Relaxed structures: P4/mbm Ta3B2(110) on Fm-3m TiC(100)

3 cells of Ta3B2(110) on 9 of TiC(100), with [1-11] along [011]; the film is strained by +1.1% and −2.9% in the plane and +0.5% along its normal. The learned potential PET-MAD placed the film on the substrate, for up to three pairs of terminations. DFT then relaxed up to 6 Å on each side of the interface, with the rest of the substrate held and the rest of the film rigid, and the same atoms of each slab alone.

The interface (36 B, 54 C, 54 Ta and 54 Ti atoms), relaxed in r2SCAN+rVV10:
198
Lattice="-9.1767 0 0 -3.0589 -9.1767 0 0 0 38.4" pbc="T T F"
C -9.178 -6.118 6.781
C -6.119 -6.118 6.781
C -3.06 -6.118 6.781
C -9.178 -3.059 6.781
C -6.119 -3.059 6.781
C -3.06 -3.059 6.781
C -6.119 0 6.781
C -3.06 0 6.781
C -0.001 0 6.781
Ti -10.708 -7.647 6.882
Ti -7.649 -7.647 6.882
Ti -4.59 -7.647 6.882
Ti -7.649 -4.588 6.882
Ti -4.59 -4.588 6.882
Ti -1.531 -4.588 6.882
Ti -7.649 -1.529 6.882
Ti -4.59 -1.529 6.882
Ti -1.531 -1.529 6.882
Ti -9.178 -9.175 8.971
Ti -6.119 -9.175 8.971
Ti -3.06 -9.175 8.971
C -10.708 -7.648 8.955
C -7.649 -7.648 8.955
C -4.59 -7.648 8.955
Ti -9.178 -6.116 8.971
Ti -6.119 -6.116 8.971
Ti -3.06 -6.116 8.971
C -7.649 -4.589 8.955
C -4.59 -4.589 8.955
C -1.531 -4.589 8.955
Ti -9.178 -3.057 8.971
Ti -6.119 -3.057 8.971
Ti -3.06 -3.057 8.971
C -7.649 -1.53 8.955
C -4.59 -1.53 8.955
C -1.531 -1.53 8.955
Ti -10.707 -7.645 11.116
Ti -7.648 -7.645 11.116
Ti -4.589 -7.645 11.116
C -9.177 -6.119 11.108
C -6.118 -6.119 11.108
C -3.059 -6.119 11.108
Ti -7.648 -4.586 11.116
Ti -4.589 -4.586 11.116
Ti -1.53 -4.586 11.116
C -9.177 -3.06 11.108
C -6.118 -3.06 11.108
C -3.059 -3.06 11.108
Ti -7.648 -1.527 11.116
Ti -4.589 -1.527 11.116
Ti -1.53 -1.527 11.116
C -6.118 -0.001 11.108
C -3.059 -0.001 11.108
C 0 -0.001 11.108
Ti -9.166 -9.173 13.258
C -10.708 -7.639 13.26
C -7.636 -7.642 13.287
C -4.594 -7.649 13.293
Ti -9.171 -6.118 13.255
Ti -6.124 -6.133 13.259
Ti -3.056 -6.128 13.251
C -7.641 -4.589 13.292
C -4.589 -4.588 13.294
C -1.537 -4.586 13.292
Ti -9.184 -3.058 13.255
Ti -6.122 -3.047 13.251
Ti -3.054 -3.043 13.259
C -7.647 -1.536 13.259
C -4.584 -1.526 13.293
C -1.542 -1.533 13.287
Ti -3.06 0.001 13.281
Ti -0.012 -0.002 13.259
Ti -4.589 -4.588 15.314
C -9.163 -9.163 15.396
Ti -10.709 -7.642 15.364
Ti -7.604 -7.635 15.436
Ti -4.601 -7.649 15.438
C -9.16 -6.102 15.409
Ti -7.613 -4.587 15.394
Ti -1.565 -4.589 15.394
C -9.195 -3.075 15.408
Ti -7.645 -1.534 15.364
Ti -4.577 -1.527 15.438
Ti -1.573 -1.541 15.436
C -0.014 -0.013 15.396
C -6.083 -6.09 15.52
C -3.078 -6.111 15.466
C -6.1 -3.065 15.466
C -3.094 -3.086 15.521
C -3.059 0 15.518
Ti -9.183 -9.13 17.398
Ti -9.175 -6.123 17.404
Ti -9.179 -3.054 17.403
Ti -9.172 -0.047 17.399
C -10.676 -7.645 17.514
Ti -3.042 -6.238 17.547
Ti -6.137 -2.939 17.545
C -7.678 -1.532 17.514
C -7.598 -7.558 17.69
Ti -6.065 -6.098 17.67
Ti -3.113 -3.078 17.671
C -1.579 -1.619 17.689
Ti -3.059 0 17.695
C -4.508 -7.717 17.76
C -4.669 -1.459 17.759
C -10.708 -4.613 17.905
C -7.644 -4.562 17.901
C -4.586 -4.591 18.898
Ta -10.347 -7.68 19.635
Ta -8.003 -1.499 19.635
Ta -9.173 -4.59 19.691
Ta -3.787 -8.314 19.91
Ta -7.665 -7.067 19.859
Ta -1.508 -2.116 19.858
Ta -5.383 -0.869 19.907
Ta -2.558 -5.247 19.983
Ta -6.613 -3.933 19.983
Ta -5.104 -6.055 20.757
Ta -4.069 -3.127 20.758
Ta -3.057 -0.002 20.925
B -9.709 -6.129 21.349
B -8.64 -3.052 21.349
B -7.646 -0.002 21.381
Ta -8.748 -8.197 22.272
B -4.711 -7.952 22.271
B -6.506 -7.289 22.256
Ta -2.485 -7.101 22.277
Ta -7.727 -5.142 22.259
B -3.692 -4.922 22.258
B -5.481 -4.26 22.258
Ta -1.446 -4.04 22.259
Ta -6.687 -2.08 22.277
B -2.667 -1.893 22.256
B -4.462 -1.229 22.271
Ta -0.425 -0.985 22.272
B -9.695 -6.121 23.219
B -8.653 -3.061 23.219
B -7.645 -0.002 23.223
Ta -5.103 -6.116 23.835
Ta -4.07 -3.066 23.835
Ta -3.057 -0.003 23.857
Ta -3.569 -8.411 24.462
Ta -7.647 -6.885 24.457
Ta -2.55 -5.354 24.458
Ta -6.622 -3.828 24.458
Ta -1.526 -2.297 24.457
Ta -5.604 -0.77 24.462
Ta -10.194 -7.65 25.105
Ta -9.175 -4.591 25.105
Ta -8.155 -1.532 25.105
B -5.606 -7.65 25.706
B -4.586 -4.591 25.706
B -3.566 -1.532 25.706
B -11.591 -8.848 26.662
Ta -7.565 -8.641 26.662
Ta -3.647 -6.659 26.662
B -8.799 -6.45 26.662
B -10.571 -5.789 26.662
Ta -6.545 -5.582 26.662
Ta -2.627 -3.6 26.662
B -7.779 -3.391 26.662
B -9.551 -2.73 26.662
Ta -5.526 -2.523 26.662
Ta -1.607 -0.541 26.662
B -6.759 -0.332 26.662
B -5.606 -7.649 27.611
B -4.586 -4.59 27.611
B -3.567 -1.531 27.611
Ta -10.195 -7.649 28.209
Ta -9.175 -4.59 28.209
Ta -8.156 -1.531 28.209
Ta -3.556 -8.424 28.859
Ta -7.656 -6.876 28.859
Ta -2.537 -5.365 28.859
Ta -6.636 -3.817 28.859
Ta -1.517 -2.306 28.859
Ta -5.617 -0.758 28.859
Ta -5.097 -6.122 29.538
Ta -4.077 -3.063 29.538
Ta -3.058 -0.004 29.538
B -9.685 -6.121 29.998
B -8.665 -3.062 29.998
B -7.645 -0.004 29.998
B -4.727 -7.967 30.901
B -6.485 -7.336 30.902
B -3.707 -4.908 30.901
B -5.465 -4.277 30.902
B -2.688 -1.849 30.901
B -4.445 -1.218 30.902
Ta -8.755 -8.163 31.099
Ta -2.458 -7.137 31.101
Ta -7.735 -5.104 31.099
Ta -1.439 -4.078 31.101
Ta -6.715 -2.045 31.099
Ta -0.419 -1.02 31.101
B -9.681 -6.12 31.724
B -8.662 -3.061 31.724
B -7.642 -0.002 31.724

The strained slab of P4/mbm Ta3B2(110) alone (36 B and 54 Ta atoms), relaxed in r2SCAN+rVV10:
90
Lattice="-9.1767 0 0 -3.0589 -9.1767 0 0 0 25.6" pbc="T T F"
Ta -10.194 -7.651 6.736
Ta -9.174 -4.592 6.736
Ta -8.155 -1.534 6.736
Ta -3.551 -8.439 7.129
Ta -7.66 -6.864 7.129
Ta -2.531 -5.38 7.129
Ta -6.641 -3.805 7.129
Ta -1.512 -2.321 7.129
Ta -5.621 -0.746 7.129
Ta -5.096 -6.122 7.95
Ta -4.076 -3.063 7.95
Ta -3.057 -0.004 7.95
B -9.684 -6.122 8.451
B -8.665 -3.063 8.451
B -7.645 -0.004 8.451
Ta -8.744 -8.185 9.396
B -4.702 -7.99 9.378
B -6.509 -7.312 9.378
Ta -2.467 -7.117 9.396
Ta -7.725 -5.127 9.396
B -3.683 -4.931 9.378
B -5.489 -4.253 9.378
Ta -1.448 -4.058 9.396
Ta -6.705 -2.068 9.396
B -2.663 -1.873 9.378
B -4.47 -1.194 9.378
Ta -0.428 -0.999 9.396
B -9.684 -6.122 10.36
B -8.665 -3.063 10.36
B -7.645 -0.004 10.36
Ta -5.096 -6.122 10.96
Ta -4.076 -3.063 10.96
Ta -3.057 -0.004 10.96
Ta -3.569 -8.415 11.588
Ta -7.642 -6.887 11.588
Ta -2.55 -5.356 11.588
Ta -6.622 -3.828 11.588
Ta -1.53 -2.298 11.588
Ta -5.603 -0.769 11.588
Ta -10.194 -7.651 12.234
Ta -9.174 -4.592 12.234
Ta -8.155 -1.533 12.234
B -5.605 -7.652 12.835
B -4.585 -4.593 12.835
B -3.566 -1.534 12.835
B -11.59 -8.849 13.79
Ta -7.565 -8.642 13.791
Ta -3.646 -6.66 13.791
B -8.798 -6.451 13.79
B -10.571 -5.79 13.79
Ta -6.545 -5.583 13.791
Ta -2.627 -3.601 13.791
B -7.779 -3.393 13.79
B -9.551 -2.732 13.79
Ta -5.526 -2.525 13.791
Ta -1.607 -0.542 13.791
B -6.759 -0.334 13.79
B -5.606 -7.651 14.74
B -4.586 -4.592 14.74
B -3.567 -1.533 14.74
Ta -10.195 -7.651 15.338
Ta -9.175 -4.592 15.338
Ta -8.155 -1.533 15.338
Ta -3.556 -8.425 15.988
Ta -7.656 -6.877 15.988
Ta -2.536 -5.366 15.988
Ta -6.636 -3.818 15.988
Ta -1.517 -2.307 15.988
Ta -5.616 -0.759 15.988
Ta -5.096 -6.123 16.666
Ta -4.077 -3.064 16.666
Ta -3.057 -0.005 16.666
B -9.684 -6.123 17.126
B -8.665 -3.064 17.126
B -7.645 -0.005 17.126
B -4.727 -7.968 18.029
B -6.484 -7.337 18.03
B -3.707 -4.909 18.029
B -5.465 -4.278 18.03
B -2.687 -1.85 18.029
B -4.445 -1.219 18.03
Ta -8.755 -8.165 18.227
Ta -2.458 -7.139 18.23
Ta -7.735 -5.106 18.227
Ta -1.439 -4.08 18.23
Ta -6.715 -2.047 18.227
Ta -0.419 -1.021 18.23
B -9.681 -6.122 18.852
B -8.661 -3.063 18.852
B -7.642 -0.004 18.852

The interface (36 B, 54 C, 54 Ta and 54 Ti atoms), relaxed in r2SCAN+rVV10:
198
Lattice="-9.1767 0 0 -3.0589 -9.1767 0 0 0 38.4" pbc="T T F"
C -9.178 -6.118 6.991
C -6.119 -6.118 6.991
C -3.06 -6.118 6.991
C -9.178 -3.059 6.991
C -6.119 -3.059 6.991
C -3.06 -3.059 6.991
C -6.119 0 6.991
C -3.06 0 6.991
C -0.001 0 6.991
Ti -10.708 -7.647 7.092
Ti -7.649 -7.647 7.092
Ti -4.59 -7.647 7.092
Ti -7.649 -4.588 7.092
Ti -4.59 -4.588 7.092
Ti -1.531 -4.588 7.092
Ti -7.649 -1.529 7.092
Ti -4.59 -1.529 7.092
Ti -1.531 -1.529 7.092
Ti -9.178 -9.175 9.181
Ti -6.119 -9.175 9.181
Ti -3.06 -9.175 9.181
C -10.708 -7.648 9.165
C -7.649 -7.648 9.165
C -4.59 -7.648 9.165
Ti -9.178 -6.116 9.181
Ti -6.119 -6.116 9.181
Ti -3.06 -6.116 9.181
C -7.649 -4.589 9.165
C -4.59 -4.589 9.165
C -1.531 -4.589 9.165
Ti -9.178 -3.057 9.181
Ti -6.119 -3.057 9.181
Ti -3.06 -3.057 9.181
C -7.649 -1.53 9.165
C -4.59 -1.53 9.165
C -1.531 -1.53 9.165
Ti -10.707 -7.645 11.325
Ti -7.648 -7.645 11.325
Ti -4.589 -7.645 11.325
C -9.177 -6.119 11.318
C -6.118 -6.119 11.318
C -3.059 -6.119 11.318
Ti -7.648 -4.586 11.325
Ti -4.589 -4.586 11.325
Ti -1.53 -4.586 11.325
C -9.177 -3.06 11.318
C -6.118 -3.06 11.318
C -3.059 -3.06 11.318
Ti -7.648 -1.527 11.325
Ti -4.589 -1.527 11.325
Ti -1.53 -1.527 11.325
C -6.118 -0.001 11.318
C -3.059 -0.001 11.318
C 0 -0.001 11.318
Ti -12.228 -9.164 13.447
Ti -3.067 -3.069 13.447
Ti -9.177 -9.159 13.473
Ti -6.124 -9.159 13.462
C -10.699 -7.653 13.486
C -7.65 -7.647 13.509
C -4.593 -7.642 13.482
Ti -9.17 -6.119 13.492
Ti -6.122 -6.113 13.49
Ti -3.061 -6.117 13.477
C -10.703 -4.587 13.501
C -7.649 -4.588 13.505
C -4.595 -4.58 13.486
Ti -9.171 -3.075 13.457
Ti -6.119 -3.075 13.474
C -7.639 -1.531 13.501
C -4.594 -1.526 13.503
C -1.528 -1.527 13.485
Ti -1.528 -1.528 15.52
Ti -10.677 -7.646 15.642
Ti -4.591 -7.629 15.611
C -3.05 -6.106 15.618
Ti -4.614 -4.573 15.637
Ti -1.54 -4.589 15.602
C -3.062 -3.032 15.594
Ti -7.61 -1.548 15.554
Ti -4.624 -1.513 15.556
C -9.173 -0.033 15.588
Ti -7.654 -7.659 15.663
C -9.177 -6.127 15.687
C -6.129 -6.096 15.667
Ti -7.631 -4.588 15.668
C -9.169 -3.048 15.662
C -6.123 -3.027 15.73
C -6.11 -0.036 15.732
C -3.066 -0.014 15.668
Ti -3.167 -3.017 17.586
Ti -9.125 -0.012 17.57
Ti -6.077 -9.072 17.719
C -4.636 -7.591 17.742
Ti -3.069 -6.152 17.705
Ti -9.161 -3.157 17.686
C -10.724 -7.745 17.784
Ti -9.142 -6.196 17.782
Ti -6.109 -6.069 17.772
C -4.554 -4.51 17.815
C -7.626 -7.662 17.924
C -7.661 -4.611 17.926
Ti -9.146 -9.161 17.962
C -1.545 -4.468 18.024
Ti -6.144 -3.104 18.018
C -1.457 -1.503 18.303
C -4.504 -1.562 18.396
C -7.682 -1.475 18.439
B -1.819 -3.278 19.241
B -1.135 -0.273 19.347
B -7.439 -7.813 19.55
B -7.726 -4.576 19.556
B -3.029 -6.295 19.746
B -5.2 -1.901 19.884
B -6.936 -1.401 19.902
Ta -11.257 -8.277 19.98
Ta -4.923 -7.359 20.031
Ta -3.966 -4.324 19.996
B -9.069 -7.401 20.139
Ta -10.305 -5.296 20.147
Ta -9.17 -2.106 20.113
Ta -2.967 -1.302 20.08
B -6.134 -5.191 20.153
B -1.963 -3.26 21.039
B -1.021 -0.156 21.097
B -3.027 -6.302 21.341
Ta -7.611 -6.291 21.515
Ta -6.576 -3.262 21.455
Ta -5.579 -0.143 21.495
Ta -6.11 -8.591 22.235
Ta -9.108 -3.989 22.24
Ta -4.059 -2.499 22.218
Ta -8.092 -0.92 22.236
Ta -10.152 -7.074 22.291
Ta -5.068 -5.534 22.277
Ta -3.549 -7.85 22.949
Ta -2.493 -4.751 22.942
Ta -1.496 -1.711 22.897
B -7.1 -4.759 23.449
B -6.077 -1.708 23.424
B -8.111 -7.829 23.461
Ta -10.065 -8.829 24.435
Ta -6.177 -6.829 24.441
Ta -9.034 -5.76 24.441
Ta -5.15 -3.761 24.43
B -2.895 -2.891 24.45
Ta -8.018 -2.71 24.425
Ta -4.144 -0.706 24.421
B -4.945 -9.035 24.458
B -11.307 -6.627 24.466
B -3.909 -5.963 24.466
B -10.273 -3.562 24.457
B -9.269 -0.527 24.452
B -8.116 -7.826 25.402
B -7.097 -4.767 25.402
B -6.077 -1.708 25.402
Ta -3.53 -7.826 26.002
Ta -2.51 -4.767 26.002
Ta -1.49 -1.708 26.002
Ta -6.078 -8.589 26.639
Ta -10.156 -7.062 26.639
Ta -5.059 -5.53 26.639
Ta -9.136 -4.003 26.639
Ta -4.039 -2.471 26.639
Ta -8.117 -0.944 26.639
Ta -7.607 -6.297 27.244
Ta -6.588 -3.238 27.244
Ta -5.568 -0.179 27.244
B -3.019 -6.298 27.869
B -2 -3.239 27.869
B -0.98 -0.18 27.869
Ta -11.25 -8.365 28.823
B -7.222 -8.159 28.834
B -9.012 -7.495 28.833
Ta -4.982 -7.289 28.824
Ta -10.231 -5.306 28.823
B -6.202 -5.1 28.834
B -7.993 -4.437 28.833
Ta -3.963 -4.23 28.824
Ta -9.211 -2.248 28.823
B -5.183 -2.041 28.834
B -6.973 -1.378 28.833
Ta -2.943 -1.171 28.824
B -3.018 -6.297 29.773
B -1.999 -3.238 29.773
B -0.979 -0.179 29.773
Ta -7.607 -6.297 30.279
Ta -6.588 -3.238 30.279
Ta -5.568 -0.179 30.279
Ta -6.085 -8.6 31.111
Ta -10.148 -7.054 31.11
Ta -5.066 -5.541 31.111
Ta -9.128 -3.995 31.11
Ta -4.046 -2.482 31.111
Ta -8.108 -0.937 31.11
Ta -3.527 -7.824 31.489
Ta -2.508 -4.766 31.489
Ta -1.488 -1.707 31.489

The strained slab of P4/mbm Ta3B2(110) alone (36 B and 54 Ta atoms), relaxed in r2SCAN+rVV10:
90
Lattice="-9.1767 0 0 -3.0589 -9.1767 0 0 0 25.6" pbc="T T F"
B -3.006 -6.288 6.708
B -1.986 -3.229 6.708
B -0.966 -0.17 6.708
Ta -11.262 -8.324 7.381
Ta -4.946 -7.309 7.381
Ta -10.242 -5.266 7.381
Ta -3.927 -4.25 7.381
Ta -9.223 -2.207 7.381
Ta -2.907 -1.192 7.381
B -7.231 -8.126 7.55
B -8.977 -7.508 7.549
B -6.211 -5.067 7.549
B -7.957 -4.449 7.549
B -5.192 -2.008 7.55
B -6.938 -1.39 7.549
B -3.006 -6.288 8.472
B -1.986 -3.229 8.472
B -0.967 -0.17 8.472
Ta -7.594 -6.288 8.903
Ta -6.574 -3.229 8.903
Ta -5.555 -0.17 8.903
Ta -6.058 -8.587 9.611
Ta -10.15 -7.047 9.611
Ta -5.038 -5.528 9.611
Ta -9.13 -3.988 9.611
Ta -4.019 -2.469 9.611
Ta -8.111 -0.929 9.611
Ta -3.516 -7.817 10.247
Ta -2.496 -4.758 10.247
Ta -1.476 -1.699 10.247
B -8.104 -7.817 10.86
B -7.084 -4.758 10.86
B -6.065 -1.699 10.86
B -4.914 -9.015 11.81
Ta -10.054 -8.81 11.798
Ta -6.154 -6.824 11.798
B -11.294 -6.619 11.81
B -3.895 -5.956 11.81
Ta -9.035 -5.751 11.798
Ta -5.134 -3.765 11.798
B -10.274 -3.56 11.81
B -2.875 -2.897 11.81
Ta -8.015 -2.692 11.798
Ta -4.114 -0.706 11.798
B -9.255 -0.501 11.81
B -8.103 -7.817 12.761
B -7.084 -4.758 12.761
B -6.064 -1.699 12.761
Ta -3.516 -7.817 13.362
Ta -2.497 -4.758 13.362
Ta -1.477 -1.699 13.362
Ta -6.065 -8.581 13.999
Ta -10.143 -7.053 13.999
Ta -5.046 -5.522 13.999
Ta -9.123 -3.994 13.999
Ta -4.026 -2.463 13.999
Ta -8.104 -0.936 13.999
Ta -7.594 -6.288 14.604
Ta -6.575 -3.229 14.604
Ta -5.555 -0.17 14.604
B -3.006 -6.289 15.229
B -1.986 -3.23 15.229
B -0.967 -0.171 15.229
Ta -11.237 -8.357 16.183
B -7.209 -8.15 16.194
B -8.999 -7.487 16.193
Ta -4.969 -7.28 16.183
Ta -10.217 -5.298 16.183
B -6.189 -5.091 16.194
B -7.98 -4.428 16.193
Ta -3.95 -4.221 16.183
Ta -9.198 -2.239 16.183
B -5.169 -2.032 16.194
B -6.96 -1.369 16.193
Ta -2.93 -1.162 16.183
B -3.005 -6.288 17.133
B -1.986 -3.229 17.133
B -0.966 -0.17 17.133
Ta -7.594 -6.288 17.639
Ta -6.575 -3.229 17.639
Ta -5.555 -0.171 17.639
Ta -6.072 -8.591 18.471
Ta -10.135 -7.045 18.47
Ta -5.053 -5.532 18.471
Ta -9.115 -3.987 18.47
Ta -4.033 -2.473 18.471
Ta -8.095 -0.928 18.47
Ta -3.514 -7.816 18.849
Ta -2.495 -4.757 18.849
Ta -1.475 -1.698 18.849

The interface (36 B, 54 C, 54 Ta and 54 Ti atoms), relaxed in r2SCAN+rVV10:
198
Lattice="-9.1767 0 0 -3.0589 -9.1767 0 0 0 40.32" pbc="T T F"
C -9.178 -6.118 7.347
C -6.119 -6.118 7.347
C -3.06 -6.118 7.347
C -9.178 -3.059 7.347
C -6.119 -3.059 7.347
C -3.06 -3.059 7.347
C -6.119 0 7.347
C -3.06 0 7.347
C -0.001 0 7.347
Ti -10.708 -7.647 7.448
Ti -7.649 -7.647 7.448
Ti -4.59 -7.647 7.448
Ti -7.649 -4.588 7.448
Ti -4.59 -4.588 7.448
Ti -1.531 -4.588 7.448
Ti -7.649 -1.529 7.448
Ti -4.59 -1.529 7.448
Ti -1.531 -1.529 7.448
Ti -9.178 -9.175 9.537
Ti -6.119 -9.175 9.537
Ti -3.06 -9.175 9.537
C -10.708 -7.648 9.52
C -7.649 -7.648 9.52
C -4.59 -7.648 9.52
Ti -9.178 -6.116 9.537
Ti -6.119 -6.116 9.537
Ti -3.06 -6.116 9.537
C -7.649 -4.589 9.52
C -4.59 -4.589 9.52
C -1.531 -4.589 9.52
Ti -9.178 -3.057 9.537
Ti -6.119 -3.057 9.537
Ti -3.06 -3.057 9.537
C -7.649 -1.53 9.52
C -4.59 -1.53 9.52
C -1.531 -1.53 9.52
Ti -10.707 -7.645 11.681
Ti -7.648 -7.645 11.681
Ti -4.589 -7.645 11.681
C -9.177 -6.119 11.673
C -6.118 -6.119 11.673
C -3.059 -6.119 11.673
Ti -7.648 -4.586 11.681
Ti -4.589 -4.586 11.681
Ti -1.53 -4.586 11.681
C -9.177 -3.06 11.673
C -6.118 -3.06 11.673
C -3.059 -3.06 11.673
Ti -7.648 -1.527 11.681
Ti -4.589 -1.527 11.681
Ti -1.53 -1.527 11.681
C -6.118 -0.001 11.673
C -3.059 -0.001 11.673
C 0 -0.001 11.673
Ti -6.116 -9.172 13.832
C -7.638 -7.646 13.846
Ti -9.173 -6.102 13.81
Ti -6.117 -6.122 13.835
Ti -3.071 -6.107 13.827
C -7.649 -4.589 13.837
Ti -9.179 -3.06 13.822
Ti -6.114 -3.063 13.829
Ti -3.055 -3.063 13.835
C -7.652 -1.529 13.821
C -4.582 -1.528 13.846
Ti -6.107 -0.007 13.803
Ti -0.011 -0.009 13.815
C -10.715 -7.646 13.856
C -4.59 -7.646 13.862
C -4.582 -4.594 13.854
C -1.534 -4.588 13.855
C -1.533 -1.524 13.863
C -9.173 -9.161 15.932
Ti -10.722 -7.645 15.873
Ti -7.634 -4.579 15.948
Ti -7.656 -1.534 15.936
Ti -4.548 -1.547 15.949
C -3.068 -9.165 16.028
Ti -4.589 -7.652 15.991
Ti -7.635 -7.637 15.965
C -9.192 -6.116 15.978
Ti -4.584 -4.597 15.981
Ti -1.559 -4.582 15.98
C -6.103 -3.07 15.99
C -9.198 -3.047 16.002
Ti -1.543 -1.527 15.966
C -6.111 -6.127 16.053
C -3.056 -6.13 16.059
C -3.046 -3.057 16.058
C -3.044 -0.001 16.08
Ti -6.046 -0.07 17.905
Ti -9.168 -6.023 17.974
Ti -6.062 -3.071 18.037
Ti -9.19 -3.001 18.04
Ti -6.103 -6.109 18.141
C -7.649 -4.573 18.139
C -7.603 -1.519 18.065
Ti -0.061 -0.012 18.105
Ti -3.139 -6.091 18.161
C -4.578 -4.598 18.201
Ti -3.096 -3.054 18.175
C -4.592 -1.542 18.169
Ti -3.08 -0.001 18.201
C -7.697 -7.655 18.264
C -4.568 -7.637 18.346
C -1.57 -4.642 18.383
C -1.519 -1.536 18.48
C -10.644 -7.901 18.892
Ta -8.872 -7.536 20.093
Ta -7.322 -1.115 20.081
Ta -8.093 -4.379 20.17
Ta -10.723 -4.943 20.611
Ta -0.759 -1.827 20.671
Ta -2.677 -8.023 20.769
B -6.29 -4.963 21.541
B -5.284 -1.891 21.534
B -7.272 -8.037 21.642
Ta -5.335 -7.01 22.212
B -10.468 -6.832 22.172
B -3.027 -6.164 22.178
Ta -4.324 -3.954 22.159
B -9.454 -3.748 22.186
B -2.002 -3.16 22.2
Ta -3.329 -0.911 22.22
B -8.476 -0.691 22.233
Ta -9.232 -9.041 22.325
Ta -8.204 -5.987 22.349
Ta -7.201 -2.894 22.282
B -1.016 -0.075 22.256
B -7.25 -8.051 23.346
B -6.227 -4.981 23.293
B -5.23 -1.926 23.309
Ta -2.679 -8.032 23.812
Ta -10.825 -4.982 23.774
Ta -0.651 -1.927 23.794
Ta -5.211 -8.81 24.423
Ta -4.192 -5.741 24.405
Ta -3.185 -2.7 24.404
Ta -9.313 -7.271 24.473
Ta -8.286 -4.21 24.46
Ta -7.28 -1.162 24.467
Ta -6.737 -6.51 25.118
Ta -5.719 -3.457 25.106
Ta -4.704 -0.402 25.121
B -2.173 -6.505 25.69
B -1.154 -3.452 25.682
B -0.132 -0.392 25.69
Ta -10.399 -8.581 26.646
B -6.374 -8.372 26.645
B -8.146 -7.711 26.646
Ta -4.121 -7.504 26.646
Ta -9.379 -5.522 26.646
B -5.354 -5.313 26.645
B -7.127 -4.652 26.646
Ta -3.101 -4.445 26.646
Ta -8.359 -2.463 26.646
B -4.335 -2.254 26.645
B -6.107 -1.593 26.646
Ta -2.081 -1.387 26.646
B -11.338 -6.513 27.602
B -10.318 -3.454 27.602
B -9.299 -0.395 27.602
Ta -6.74 -6.514 28.186
Ta -5.72 -3.455 28.186
Ta -4.701 -0.396 28.186
Ta -9.303 -7.276 28.813
Ta -8.283 -4.217 28.813
Ta -7.264 -1.159 28.813
Ta -5.221 -8.804 28.88
Ta -4.202 -5.745 28.88
Ta -3.182 -2.686 28.88
Ta -11.844 -8.049 29.465
Ta -10.825 -4.991 29.465
Ta -9.805 -1.932 29.465
B -7.237 -8.044 30.006
B -6.218 -4.985 30.006
B -5.198 -1.926 30.006
Ta -9.242 -9.019 30.98
B -10.445 -6.855 31.02
B -3.049 -6.205 31.002
Ta -8.222 -5.96 30.98
B -9.426 -3.796 31.02
B -2.03 -3.146 31.002
Ta -7.203 -2.901 30.98
B -8.406 -0.738 31.02
B -1.01 -0.087 31.002
Ta -5.365 -7.002 31.109
Ta -4.345 -3.943 31.109
Ta -3.326 -0.884 31.109
B -7.339 -7.996 31.779
B -6.32 -4.937 31.779
B -5.3 -1.878 31.779
Ta -11.79 -8.086 32.43
Ta -10.77 -5.027 32.43
Ta -9.75 -1.969 32.43
Ta -9.234 -7.288 33.115
Ta -8.214 -4.229 33.115
Ta -7.194 -1.17 33.115

The strained slab of P4/mbm Ta3B2(110) alone (36 B and 54 Ta atoms), relaxed in r2SCAN+rVV10:
90
Lattice="-9.1767 0 0 -3.0589 -9.1767 0 0 0 26.88" pbc="T T F"
Ta -9.303 -7.269 6.915
Ta -8.283 -4.21 6.915
Ta -7.264 -1.151 6.915
Ta -11.756 -8.112 7.607
Ta -10.737 -5.053 7.607
Ta -9.717 -1.994 7.607
B -7.326 -8 8.306
B -6.306 -4.941 8.306
B -5.287 -1.882 8.306
Ta -5.363 -7.003 8.992
B -10.437 -6.87 9.045
B -3.023 -6.22 9.016
Ta -4.343 -3.944 8.992
B -9.417 -3.811 9.045
B -2.003 -3.162 9.016
Ta -3.324 -0.885 8.992
B -8.398 -0.752 9.045
B -0.983 -0.103 9.016
Ta -9.226 -9.031 9.088
Ta -8.207 -5.972 9.088
Ta -7.187 -2.913 9.088
B -7.253 -8.04 10.084
B -6.234 -4.981 10.084
B -5.214 -1.922 10.084
Ta -11.841 -8.06 10.609
Ta -10.822 -5.001 10.609
Ta -9.802 -1.942 10.609
Ta -5.211 -8.815 11.2
Ta -4.191 -5.756 11.2
Ta -3.172 -2.697 11.2
Ta -9.297 -7.285 11.263
Ta -8.277 -4.226 11.263
Ta -7.258 -1.168 11.263
Ta -6.729 -6.523 11.902
Ta -5.709 -3.464 11.902
Ta -4.69 -0.405 11.902
B -11.341 -6.52 12.488
B -10.321 -3.461 12.488
B -9.302 -0.402 12.488
Ta -10.39 -8.592 13.44
B -6.365 -8.383 13.439
B -8.138 -7.723 13.439
Ta -4.112 -7.516 13.44
Ta -9.37 -5.533 13.44
B -5.346 -5.325 13.439
B -7.118 -4.664 13.439
Ta -3.092 -4.457 13.44
Ta -8.351 -2.474 13.44
B -4.326 -2.266 13.439
B -6.098 -1.605 13.439
Ta -2.073 -1.398 13.44
B -11.329 -6.524 14.396
B -10.309 -3.466 14.396
B -9.29 -0.407 14.396
Ta -6.731 -6.525 14.98
Ta -5.712 -3.466 14.98
Ta -4.692 -0.407 14.98
Ta -9.294 -7.288 15.607
Ta -8.274 -4.229 15.607
Ta -7.255 -1.17 15.607
Ta -5.213 -8.815 15.673
Ta -4.193 -5.756 15.673
Ta -3.173 -2.697 15.673
Ta -11.836 -8.061 16.258
Ta -10.816 -5.002 16.258
Ta -9.796 -1.943 16.258
B -7.229 -8.056 16.8
B -6.209 -4.997 16.8
B -5.19 -1.938 16.8
Ta -9.233 -9.03 17.773
B -10.437 -6.867 17.814
B -3.04 -6.216 17.796
Ta -8.213 -5.972 17.773
B -9.417 -3.808 17.814
B -2.021 -3.157 17.796
Ta -7.194 -2.913 17.773
B -8.398 -0.749 17.814
B -1.001 -0.098 17.796
Ta -5.356 -7.013 17.903
Ta -4.337 -3.954 17.903
Ta -3.317 -0.895 17.903
B -7.331 -8.007 18.573
B -6.311 -4.948 18.573
B -5.291 -1.889 18.573
Ta -11.781 -8.098 19.224
Ta -10.761 -5.039 19.224
Ta -9.742 -1.98 19.224
Ta -9.225 -7.299 19.909
Ta -8.205 -4.24 19.909
Ta -7.186 -1.181 19.909
